Relaxed structures: CaTl2As2

In CaTl2As2, every Tl atom was replaced by Al or In. Each began in the structure of CaTl2As2, and the atoms and the lattice relaxed within its symmetry.

CaTl2As2 (P63/mmc), relaxed in r2SCAN (VASP):
{"group": "P6_3/mmc", "cell": {"a": 4.287, "c": 17.919}, "sites": [["As", "4f", "1/3", "2/3", 0.5988], ["Ca", "2a", 0, 0, 0], ["Tl", "4f", "1/3", "2/3", 0.1697]]}

CaTl2As2 (P63/mmc), relaxed in PBEsol (Quantum ESPRESSO):
{"group": "P6_3/mmc", "cell": {"a": 4.262, "c": 17.67}, "sites": [["As", "4f", "1/3", "2/3", 0.5974], ["Ca", "2a", 0, 0, 0], ["Tl", "4f", "1/3", "2/3", 0.169]]}

CaTl2As2 (P63/mmc), relaxed in LDA (VASP):
{"group": "P6_3/mmc", "cell": {"a": 4.216, "c": 17.42}, "sites": [["As", "4f", "1/3", "2/3", 0.597], ["Ca", "2a", 0, 0, 0], ["Tl", "4f", "1/3", "2/3", 0.1689]]}

CaTl2As2 (P63/mmc), relaxed in optPBE-vdW (VASP):
{"group": "P6_3/mmc", "cell": {"a": 4.368, "c": 18.146}, "sites": [["As", "4f", "1/3", "2/3", 0.5952], ["Ca", "2a", 0, 0, 0], ["Tl", "4f", "1/3", "2/3", 0.168]]}

CaTl2As2 (P63/mmc), relaxed in optB88-vdW (SIESTA):
{"group": "P6_3/mmc", "cell": {"a": 4.361, "c": 18.109}, "sites": [["As", "4f", "1/3", "2/3", 0.594], ["Ca", "2a", 0, 0, 0], ["Tl", "4f", "1/3", "2/3", 0.168]]}

CaAl2As2 (P63/mmc), relaxed in r2SCAN (VASP):
{"group": "P6_3/mmc", "cell": {"a": 3.966, "c": 17.072}, "sites": [["Al", "4f", "1/3", "2/3", 0.1745], ["As", "4f", "1/3", "2/3", 0.6135], ["Ca", "2a", 0, 0, 0]]}

CaAl2As2 (P63/mmc), relaxed in PBEsol (Quantum ESPRESSO):
{"group": "P6_3/mmc", "cell": {"a": 3.948, "c": 16.968}, "sites": [["Al", "4f", "1/3", "2/3", 0.1743], ["As", "4f", "1/3", "2/3", 0.6121], ["Ca", "2a", 0, 0, 0]]}

CaAl2As2 (P63/mmc), relaxed in optPBE-vdW (VASP):
{"group": "P6_3/mmc", "cell": {"a": 4.006, "c": 17.182}, "sites": [["Al", "4f", "1/3", "2/3", 0.1748], ["As", "4f", "1/3", "2/3", 0.6127], ["Ca", "2a", 0, 0, 0]]}

CaAl2As2 (P63/mmc), relaxed in optB88-vdW (SIESTA):
{"group": "P6_3/mmc", "cell": {"a": 4.008, "c": 17.127}, "sites": [["Al", "4f", "1/3", "2/3", 0.1743], ["As", "4f", "1/3", "2/3", 0.6113], ["Ca", "2a", 0, 0, 0]]}

CaIn2As2 (P63/mmc), relaxed in r2SCAN (VASP):
{"group": "P6_3/mmc", "cell": {"a": 4.177, "c": 17.807}, "sites": [["As", "4f", "1/3", "2/3", 0.6029], ["Ca", "2a", 0, 0, 0], ["In", "4f", "1/3", "2/3", 0.1715]]}

CaIn2As2 (P63/mmc), relaxed in PBEsol (Quantum ESPRESSO):
{"group": "P6_3/mmc", "cell": {"a": 4.152, "c": 17.589}, "sites": [["As", "4f", "1/3", "2/3", 0.6018], ["Ca", "2a", 0, 0, 0], ["In", "4f", "1/3", "2/3", 0.1711]]}

CaIn2As2 (P63/mmc), relaxed in LDA (VASP):
{"group": "P6_3/mmc", "cell": {"a": 4.113, "c": 17.357}, "sites": [["As", "4f", "1/3", "2/3", 0.6012], ["Ca", "2a", 0, 0, 0], ["In", "4f", "1/3", "2/3", 0.171]]}

CaIn2As2 (P63/mmc), relaxed in optPBE-vdW (VASP):
{"group": "P6_3/mmc", "cell": {"a": 4.238, "c": 17.961}, "sites": [["As", "4f", "1/3", "2/3", 0.6011], ["Ca", "2a", 0, 0, 0], ["In", "4f", "1/3", "2/3", 0.171]]}

CaIn2As2 (P63/mmc), relaxed in optB88-vdW (SIESTA):
{"group": "P6_3/mmc", "cell": {"a": 4.232, "c": 17.888}, "sites": [["As", "4f", "1/3", "2/3", 0.6004], ["Ca", "2a", 0, 0, 0], ["In", "4f", "1/3", "2/3", 0.1711]]}

CaAl2As2 (P63/mmc), held on the lattice of CaTl2As2, relaxed in r2SCAN (VASP):
{"group": "P6_3/mmc", "cell": {"a": 4.287, "c": 17.919}, "sites": [["Al", "4f", "1/3", "2/3", 0.1743], ["As", "4f", "1/3", "2/3", 0.616], ["Ca", "2a", 0, 0, 0]]}

CaAl2As2 (P63/mmc), held on the lattice of CaTl2As2, relaxed in PBEsol (Quantum ESPRESSO):
{"group": "P6_3/mmc", "cell": {"a": 4.262, "c": 17.67}, "sites": [["Al", "4f", "1/3", "2/3", 0.1737], ["As", "4f", "1/3", "2/3", 0.6148], ["Ca", "2a", 0, 0, 0]]}

CaAl2As2 (P63/mmc), held on the lattice of CaTl2As2, relaxed in optPBE-vdW (VASP):
{"group": "P6_3/mmc", "cell": {"a": 4.368, "c": 18.147}, "sites": [["Al", "4f", "1/3", "2/3", 0.1742], ["As", "4f", "1/3", "2/3", 0.615], ["Ca", "2a", 0, 0, 0]]}

CaAl2As2 (P63/mmc), held on the lattice of CaTl2As2, relaxed in optB88-vdW (SIESTA):
{"group": "P6_3/mmc", "cell": {"a": 4.361, "c": 18.11}, "sites": [["Al", "4f", "1/3", "2/3", 0.174], ["As", "4f", "1/3", "2/3", 0.6135], ["Ca", "2a", 0, 0, 0]]}
